Relaxed point defects in CsTb5S8 (C2/m)

Each is one defect in a periodic cell, named by the atoms that it adds and removes. Nearby atoms may have rearranged, and its site needn't be the most stable one. Unless it was free, the lattice is the bulk crystal's, which may come from another functional.

Tb in place of one S atom (Cs4S31Tb21, charge +5), relaxed in r2SCAN+rVV10:
56
Lattice="-10.1974 -5.9956 -0.1083 -7.862 1.9985 -9.4142 2.3354 -7.9942 -9.3058" pbc="T T T"
S -12.365 -10.022 -18.752
S -14.889 -10.017 -15.915
S -7.917 -5.972 -15.567
S -11.082 -7.98 -15.525
Tb -13.675 -8.035 -14.762
Tb -3.475 -6.035 -14.564
Tb -6.738 -7.979 -14.12
Tb -10.052 -5.974 -14.055
Tb -6.736 -4.014 -14.032
Tb -10.058 -9.982 -13.532
S -12.677 -10.008 -12.827
S -15.664 -7.967 -12.8
S -5.543 -9.923 -12.69
S -2.52 -8.011 -12.661
S -5.511 -6.009 -12.69
S -12.531 -5.991 -12.548
S -9.004 -7.801 -12.28
S -9.012 -4.161 -12.254
S -8.881 -11.933 -12.22
Tb -13.66 -8.277 -11.134
Tb -13.706 -3.721 -11.113
Tb -3.409 -6.044 -10.882
Tb -3.562 -9.951 -10.829
Tb -10.493 -5.993 -10.832
Cs -7.161 -5.985 -9.376
S -1.164 -5.91 -9.387
S -11.602 -4.123 -9.359
S -4.41 -3.988 -9.366
Cs -8.022 -9.986 -9.339
S -4.393 -7.96 -9.33
Cs 2.126 -7.955 -9.253
S -11.581 -7.861 -9.348
Cs -8.321 -2.04 -9.241
Tb -2.065 -7.998 -8.051
Tb -12.481 -1.934 -7.904
Tb -2.217 -4.062 -7.802
Tb -12.381 -5.999 -7.535
S -6.966 -0.014 -6.583
S -6.997 -7.982 -6.484
S -7.043 -3.996 -6.474
S -3.243 -5.985 -6.12
S -13.395 -3.984 -6.057
S -10.401 -2.005 -6.079
S -10.377 -5.982 -5.982
S -3.191 -2.031 -5.951
S -0.204 -4.045 -5.947
Tb -5.826 -5.959 -5.275
Tb -5.815 -1.988 -5.242
Tb -9.123 -8.037 -4.744
Tb -9.111 -3.956 -4.647
Tb -2.227 -3.992 -4.107
Tb -12.423 -6.002 -4.022
S -7.839 -6.067 -3.358
S -4.846 -3.967 -3.366
S -0.991 -2.067 -2.822
S -3.582 -2.1 -0.104

Tb in place of one S atom (Cs4S31Tb21, charge -1), relaxed in r2SCAN+rVV10:
56
Lattice="-10.1974 -5.9956 -0.1083 -7.862 1.9985 -9.4142 2.3354 -7.9942 -9.3058" pbc="T T T"
S -14.697 -10.181 -15.936
S -7.909 -5.982 -15.458
S -10.943 -7.924 -15.43
Tb -13.5 -8.136 -14.634
Tb -3.241 -5.998 -14.1
Tb -6.634 -7.936 -14.05
Tb -6.63 -4.04 -14.042
Tb -9.987 -9.885 -13.577
Tb -9.958 -5.962 -13.6
S -15.551 -8.011 -12.789
S -12.557 -5.988 -12.786
S -5.393 -9.956 -12.699
S -12.53 -9.968 -12.647
S -2.308 -8.064 -12.544
S -5.496 -6.004 -12.547
S -8.866 -11.998 -12.384
S -8.759 -7.952 -12.294
S -8.762 -3.984 -12.264
Tb -13.445 -8.003 -10.962
Tb -13.476 -4.016 -11.018
Tb -3.372 -9.987 -10.831
Tb -3.407 -5.965 -10.776
S -14.515 -6.038 -9.477
Cs -7.693 -5.992 -9.458
S -14.557 -2.002 -9.465
Cs -7.551 -1.99 -9.509
Cs -7.92 -10.005 -9.359
S -11.218 -8.029 -9.437
S -4.436 -8.021 -9.383
S -1.148 -9.956 -9.311
Cs 1.671 -8.003 -9.329
S -1.154 -6.01 -9.288
S -11.363 -3.971 -9.348
S -4.355 -3.934 -9.334
Tb -12.191 -6.086 -7.952
Tb -15.349 -4.029 -7.892
Tb -12.26 -1.901 -7.906
Tb -2.23 -7.98 -7.804
Tb -2.104 -3.992 -7.823
S -6.831 -8.055 -6.484
S -6.856 -3.951 -6.48
S -6.836 0.139 -6.499
S -10.229 -5.987 -6.107
S -10.266 -2.003 -6.093
S -3.061 -2.049 -6.062
S -3.095 -5.972 -6.008
S -0.011 -4.035 -6.011
Tb -5.687 -6.002 -5.232
Tb -5.624 -1.919 -5.214
Tb -8.961 -8.034 -4.752
Tb -8.988 -3.973 -4.726
Tb -12.333 -6.08 -4.328
Tb -2.112 -4.008 -4.195
S -7.738 -5.997 -3.372
S -4.722 -3.98 -3.359
S -0.894 -2.014 -2.897

Tb in place of one S atom (Cs4S31Tb21, charge -3), relaxed in r2SCAN+rVV10:
56
Lattice="-10.1974 -5.9956 -0.1083 -7.862 1.9985 -9.4142 2.3354 -7.9942 -9.3058" pbc="T T T"
S -14.688 -10.169 -15.908
S -10.942 -7.924 -15.452
S -7.889 -5.988 -15.465
Tb -13.495 -8.14 -14.573
Tb -3.244 -6.022 -14.068
Tb -6.618 -7.949 -14.049
Tb -6.633 -4.032 -14.025
Tb -9.97 -9.884 -13.626
Tb -9.951 -5.963 -13.629
S -15.576 -8 -12.775
S -5.413 -9.981 -12.678
S -12.516 -5.992 -12.735
S -12.501 -9.962 -12.625
S -2.255 -8.062 -12.508
S -5.504 -6.012 -12.529
S -8.886 -12 -12.427
S -8.766 -7.962 -12.291
S -8.771 -3.988 -12.258
Tb -13.461 -8.007 -10.956
Tb -13.492 -4.009 -10.998
Tb -3.38 -9.971 -10.83
Tb -3.381 -5.971 -10.787
S -14.571 -6.026 -9.502
S -14.581 -1.995 -9.472
Cs -7.561 -1.971 -9.486
S -11.236 -8.046 -9.426
S -4.431 -8.015 -9.376
Cs 1.697 -7.999 -9.448
Cs -7.699 -5.994 -9.428
Cs -7.993 -10.007 -9.296
S -1.135 -9.955 -9.322
S -1.127 -6.005 -9.285
S -11.357 -3.984 -9.324
S -4.363 -3.945 -9.34
Tb -12.249 -6.101 -7.944
Tb -15.351 -4.024 -7.852
Tb -12.262 -1.902 -7.928
Tb -2.209 -7.981 -7.815
Tb -2.118 -3.997 -7.817
S -6.82 -3.942 -6.48
S -6.836 0.142 -6.513
S -6.778 -8.043 -6.45
S -10.188 -6.005 -6.181
S -3.086 -2.067 -6.077
S -10.237 -1.992 -6.144
S -3.116 -5.993 -6.037
S 0.006 -4.042 -6.04
Tb -5.705 -5.966 -5.162
Tb -5.628 -1.884 -5.17
Tb -8.956 -8.01 -4.758
Tb -9.002 -3.986 -4.771
Tb -12.316 -6.079 -4.426
Tb -2.106 -4.013 -4.234
S -7.77 -5.979 -3.328
S -4.693 -3.993 -3.312
S -0.926 -2.015 -2.925

Tb in place of one S atom (Cs4S31Tb21, charge +2, atomic moments summing to 0.7 μB), relaxed in r2SCAN+rVV10:
56
Lattice="-10.1974 -5.9956 -0.1083 -7.862 1.9985 -9.4142 2.3354 -7.9942 -9.3058" pbc="T T T"
S -12.235 -9.945 -18.711
S -14.825 -9.965 -15.891
S -11.025 -8.011 -15.543
S -7.869 -5.977 -15.504
Tb -13.605 -8.005 -14.647
Tb -3.414 -5.976 -14.529
Tb -6.705 -7.933 -13.979
Tb -10.069 -5.968 -13.964
Tb -6.715 -3.992 -14.029
Tb -10.052 -9.917 -13.539
S -12.642 -9.925 -12.762
S -15.68 -7.934 -12.82
S -2.426 -7.972 -12.672
S -5.487 -9.963 -12.646
S -12.523 -5.937 -12.631
S -5.448 -5.939 -12.626
S -8.847 -11.919 -12.289
S -8.982 -7.783 -12.223
S -8.944 -4.056 -12.236
Tb -13.758 -7.99 -10.938
Tb -3.29 -5.976 -10.865
Tb -13.864 -3.97 -10.917
Tb -3.398 -9.987 -10.845
Tb -10.519 -5.773 -10.801
Cs -7.681 -9.991 -9.455
S -11.312 -0.063 -9.481
S -4.304 -7.964 -9.387
S -11.437 -7.861 -9.404
S -14.744 -6.002 -9.449
S -4.35 -4.004 -9.352
Cs -7.758 -1.91 -9.391
Cs -7.137 -6.006 -9.331
S -1.079 -5.92 -9.327
Cs 2.157 -7.968 -9.224
Tb -2.04 -7.983 -7.95
Tb -12.31 -1.966 -7.946
Tb -12.598 -5.952 -7.81
Tb -2.123 -3.983 -7.834
S -6.894 -7.96 -6.465
S -6.938 -3.977 -6.488
S -6.969 0.024 -6.451
S -10.37 -5.935 -6.141
S -3.186 -5.943 -6.125
S -13.348 -3.924 -6.105
S -10.327 -1.915 -6.063
S -0.153 -4.024 -5.957
S -3.172 -2.012 -5.997
Tb -5.745 -5.935 -5.175
Tb -5.766 -1.975 -5.196
Tb -9.096 -7.963 -4.82
Tb -9.085 -3.951 -4.762
Tb -12.354 -5.95 -4.216
Tb -2.217 -3.954 -4.132
S -7.866 -5.985 -3.411
S -4.8 -4.013 -3.307
S -0.973 -1.987 -2.891

Tb in place of one S atom (Cs4S31Tb21, charge +4, atomic moments summing to 0.7 μB), relaxed in r2SCAN+rVV10:
56
Lattice="-10.1974 -5.9956 -0.1083 -7.862 1.9985 -9.4142 2.3354 -7.9942 -9.3058" pbc="T T T"
S -12.378 -10.018 -18.765
S -14.88 -10.015 -15.916
S -7.919 -5.982 -15.554
S -11.097 -8.012 -15.523
Tb -13.676 -8.038 -14.738
Tb -3.476 -6.031 -14.561
Tb -6.763 -7.966 -14.104
Tb -10.106 -5.98 -14.005
Tb -6.765 -4.035 -14.04
Tb -10.055 -9.968 -13.549
S -12.666 -10.021 -12.815
S -15.675 -7.988 -12.791
S -5.524 -9.919 -12.688
S -2.51 -8.01 -12.657
S -5.503 -6.007 -12.682
S -12.587 -5.99 -12.563
S -8.974 -7.841 -12.284
S -8.982 -4.125 -12.268
S -8.889 -11.939 -12.233
Tb -13.645 -8.273 -11.134
Tb -13.687 -3.727 -11.108
Tb -3.401 -6.058 -10.862
Tb -10.465 -5.99 -10.897
Tb -3.542 -9.946 -10.817
S -1.251 -10.073 -9.376
Cs -8.001 -9.986 -9.354
S -11.576 -7.881 -9.375
Cs -7.178 -5.979 -9.369
S -1.174 -5.933 -9.354
S -11.59 -4.096 -9.383
S -4.419 -3.992 -9.375
S -4.417 -7.966 -9.331
Cs 2.051 -7.952 -9.229
Cs -8.343 -2.04 -9.249
Tb -2.108 -8.002 -7.957
Tb -12.494 -1.947 -7.916
Tb -2.217 -4.049 -7.817
Tb -12.301 -5.992 -7.583
S -6.967 -0.013 -6.576
S -6.999 -7.987 -6.474
S -7.031 -3.992 -6.47
S -3.251 -5.951 -6.115
S -13.39 -4.008 -6.075
S -10.398 -2.009 -6.091
S -10.336 -5.981 -5.984
S -0.193 -4.032 -5.962
S -3.181 -2.003 -5.972
Tb -5.819 -5.966 -5.268
Tb -5.805 -1.98 -5.241
Tb -9.119 -8.044 -4.719
Tb -9.102 -3.943 -4.642
Tb -12.422 -6 -4.061
Tb -2.223 -4.004 -4.131
S -7.841 -6.05 -3.352
S -4.836 -3.964 -3.358
S -1.007 -2.058 -2.829

Tb in place of one S atom (Cs4S31Tb21, charge -2, atomic moments summing to 0.6 μB), relaxed in r2SCAN+rVV10:
56
Lattice="-10.1974 -5.9956 -0.1083 -7.862 1.9985 -9.4142 2.3354 -7.9942 -9.3058" pbc="T T T"
S -14.691 -10.177 -15.916
S -7.897 -5.982 -15.457
S -10.944 -7.924 -15.443
Tb -13.499 -8.136 -14.602
Tb -3.238 -6.011 -14.08
Tb -6.626 -7.943 -14.045
Tb -6.625 -4.032 -14.029
Tb -9.973 -9.884 -13.609
Tb -9.958 -5.965 -13.613
S -15.562 -8.001 -12.776
S -12.541 -5.994 -12.758
S -5.401 -9.972 -12.692
S -12.507 -9.963 -12.635
S -2.274 -8.065 -12.521
S -5.499 -6.009 -12.534
S -8.877 -11.997 -12.408
S -8.764 -7.957 -12.291
S -8.765 -3.99 -12.265
Tb -13.455 -8.009 -10.953
Tb -13.474 -4.009 -11.008
Tb -3.382 -9.975 -10.826
Tb -3.391 -5.97 -10.78
S -14.546 -6.027 -9.498
S -14.569 -2.001 -9.469
Cs -7.557 -1.977 -9.502
S -11.233 -8.033 -9.423
S -4.432 -8.013 -9.374
Cs 1.69 -8.004 -9.397
Cs -7.689 -5.996 -9.444
Cs -8.009 -10.006 -9.307
S -1.14 -9.957 -9.319
S -1.139 -6.008 -9.282
S -11.358 -3.98 -9.328
S -4.366 -3.944 -9.34
Tb -12.236 -6.09 -7.938
Tb -15.356 -4.026 -7.871
Tb -12.262 -1.901 -7.919
Tb -2.213 -7.985 -7.809
Tb -2.118 -3.992 -7.819
S -6.801 -8.051 -6.473
S -6.834 -3.943 -6.483
S -6.84 0.143 -6.503
S -10.196 -6.001 -6.157
S -3.076 -2.063 -6.067
S -10.245 -1.994 -6.127
S -3.101 -5.984 -6.024
S -0.004 -4.041 -6.027
Tb -5.696 -5.984 -5.207
Tb -5.626 -1.899 -5.192
Tb -8.957 -8.02 -4.758
Tb -9 -3.984 -4.755
Tb -12.317 -6.077 -4.391
Tb -2.106 -4.01 -4.214
S -7.746 -5.986 -3.352
S -4.708 -3.987 -3.336
S -0.91 -2.014 -2.914

Tb in place of one S atom (Cs4S31Tb21, charge -4, atomic moments summing to 0.6 μB), loosely relaxed in r2SCAN+rVV10:
56
Lattice="-10.1974 -5.9956 -0.1083 -7.862 1.9985 -9.4142 2.3354 -7.9942 -9.3058" pbc="T T T"
S -14.687 -10.173 -15.921
S -10.952 -7.929 -15.462
S -7.893 -5.979 -15.468
Tb -13.491 -8.144 -14.535
Tb -6.626 -7.948 -14.056
Tb -3.255 -6.005 -14.071
Tb -6.614 -4.032 -14.027
Tb -9.966 -9.877 -13.652
Tb -9.963 -5.968 -13.647
S -15.589 -7.999 -12.758
S -5.429 -9.977 -12.673
S -12.525 -5.985 -12.739
S -12.48 -9.981 -12.624
S -2.278 -8.067 -12.518
S -5.507 -6.015 -12.523
S -8.889 -11.987 -12.423
S -8.77 -7.96 -12.29
S -8.774 -3.995 -12.268
Tb -13.436 -7.984 -10.981
Tb -13.497 -4.033 -10.99
Tb -3.382 -9.979 -10.845
Tb -3.366 -5.953 -10.798
S -14.58 -6.051 -9.481
S -14.602 -1.981 -9.482
Cs -7.534 -1.977 -9.481
S -11.219 -8.036 -9.424
S -4.423 -8.004 -9.383
Cs 1.694 -8.002 -9.448
Cs -7.676 -5.994 -9.42
Cs -7.979 -10.008 -9.292
S -1.136 -9.958 -9.316
S -1.121 -6.005 -9.277
S -11.327 -3.982 -9.33
S -4.363 -3.94 -9.35
Tb -12.25 -6.087 -7.948
Tb -15.341 -4.024 -7.871
Tb -12.283 -1.913 -7.934
Tb -2.217 -7.984 -7.817
Tb -2.126 -3.983 -7.824
S -6.808 -3.955 -6.458
S -6.836 0.143 -6.515
S -6.798 -8.047 -6.447
S -10.194 -6.007 -6.178
S -10.231 -2 -6.16
S -3.087 -2.056 -6.086
S -3.115 -5.98 -6.044
S 0.002 -4.048 -6.042
Tb -5.634 -1.886 -5.155
Tb -5.694 -5.995 -5.119
Tb -8.961 -8.014 -4.752
Tb -8.998 -3.992 -4.768
Tb -12.323 -6.071 -4.42
Tb -2.111 -4.013 -4.236
S -7.787 -5.984 -3.316
S -4.676 -3.981 -3.3
S -0.933 -2.014 -2.919

Tb in place of one Cs atom (Cs3S32Tb21, charge +2), relaxed in r2SCAN+rVV10:
56
Lattice="-10.1974 -5.9956 -0.1083 -7.862 1.9985 -9.4142 2.3354 -7.9942 -9.3058" pbc="T T T"
S -14.73 -10.16 -15.938
S -11 -8.016 -15.514
S -7.969 -6.007 -15.433
Tb -13.59 -7.993 -14.739
Tb -6.77 -7.989 -14.059
Tb -3.46 -5.993 -14.087
Tb -6.777 -3.996 -14.064
Tb -10.07 -9.95 -13.625
Tb -10.057 -5.978 -13.628
S -15.636 -8.007 -12.893
S -12.65 -6.042 -12.88
S -5.446 -9.962 -12.766
S -12.631 -9.981 -12.709
S -2.433 -7.995 -12.595
S -5.6 -5.992 -12.556
S -8.906 -11.97 -12.409
S -8.871 -8.005 -12.351
S -8.864 -3.987 -12.346
Tb -13.395 -4 -11.202
Tb -13.659 -8.044 -11.01
Tb -3.465 -9.934 -10.888
Tb -3.549 -6 -10.662
S -14.587 -5.911 -9.596
S -14.602 -2.09 -9.607
S -11.414 -7.996 -9.519
Cs -7.853 -5.996 -9.479
S -11.313 -3.987 -9.487
Cs -8.194 -10.222 -9.399
S -1.218 -10.013 -9.436
S -1.248 -5.954 -9.366
Cs -8.085 -1.808 -9.411
S -4.429 -8.057 -9.297
S -4.468 -3.923 -9.328
Tb -15.749 -4.001 -8.209
Tb -12.235 -6.008 -8.024
Tb -12.263 -1.968 -8.028
Tb -2.078 -8.001 -7.901
Tb -2.177 -3.97 -7.863
S -6.96 -8.043 -6.601
S -6.984 -3.939 -6.578
S -6.865 0.161 -6.514
S -13.649 -3.991 -6.431
S -10.351 -5.967 -6.126
S -3.138 -6.004 -6.08
S -0.104 -4.011 -6.057
S -10.336 -2.013 -6.143
S -3.143 -1.953 -6.078
Tb -5.765 -5.99 -5.42
Tb -5.733 -2.01 -5.306
Tb -9.042 -7.992 -4.801
Tb -9.064 -4.003 -4.742
Tb -12.37 -6.056 -4.251
Tb -2.178 -3.988 -4.219
S -7.715 -6.001 -3.483
S -4.78 -3.945 -3.457
S -0.953 -2.016 -2.947

Tb in place of one Cs atom (Cs3S32Tb21, charge +1, atomic moments summing to 0.7 μB), loosely relaxed in r2SCAN+rVV10:
56
Lattice="-10.1974 -5.9956 -0.1083 -7.862 1.9985 -9.4142 2.3354 -7.9942 -9.3058" pbc="T T T"
S -14.748 -10.115 -15.913
S -11.014 -8.014 -15.521
S -7.973 -6.008 -15.453
Tb -13.598 -7.992 -14.708
Tb -6.759 -7.971 -14.055
Tb -3.434 -5.999 -14.12
Tb -6.77 -4.012 -14.067
Tb -10.048 -9.946 -13.641
Tb -10.05 -5.984 -13.636
S -15.655 -8.007 -12.872
S -12.643 -6.025 -12.853
S -5.468 -9.967 -12.75
S -12.606 -9.951 -12.722
S -2.411 -8.032 -12.601
S -5.627 -5.988 -12.557
S -8.902 -11.975 -12.419
S -8.877 -7.997 -12.339
S -8.878 -3.987 -12.343
Tb -13.46 -3.998 -11.174
Tb -13.654 -8.049 -11.006
Tb -3.47 -9.936 -10.886
Tb -3.528 -5.987 -10.765
S -14.574 -5.926 -9.566
S -14.6 -2.077 -9.579
S -11.4 -7.995 -9.522
Cs -7.798 -6.002 -9.505
S -11.328 -3.987 -9.509
Cs -8.217 -10.264 -9.386
S -1.218 -10.009 -9.435
S -1.243 -5.954 -9.373
Cs -8.111 -1.763 -9.395
S -4.42 -8.029 -9.33
S -4.47 -3.943 -9.35
Tb -15.717 -4.003 -8.09
Tb -12.231 -6.006 -8.028
Tb -12.269 -1.973 -8.031
Tb -2.096 -7.992 -7.913
Tb -2.192 -3.972 -7.888
S -6.96 -8.036 -6.599
S -6.972 -3.952 -6.57
S -6.89 0.116 -6.494
S -13.57 -3.989 -6.373
S -10.317 -1.997 -6.17
S -10.327 -5.978 -6.145
S -3.147 -5.999 -6.089
S -0.113 -4.021 -6.075
S -3.158 -1.954 -6.097
Tb -5.767 -5.999 -5.387
Tb -5.738 -2.003 -5.273
Tb -9.051 -8.007 -4.811
Tb -9.067 -3.991 -4.764
Tb -12.371 -6.05 -4.282
Tb -2.175 -3.993 -4.232
S -7.748 -6.001 -3.48
S -4.776 -3.967 -3.443
S -0.963 -2.016 -2.957
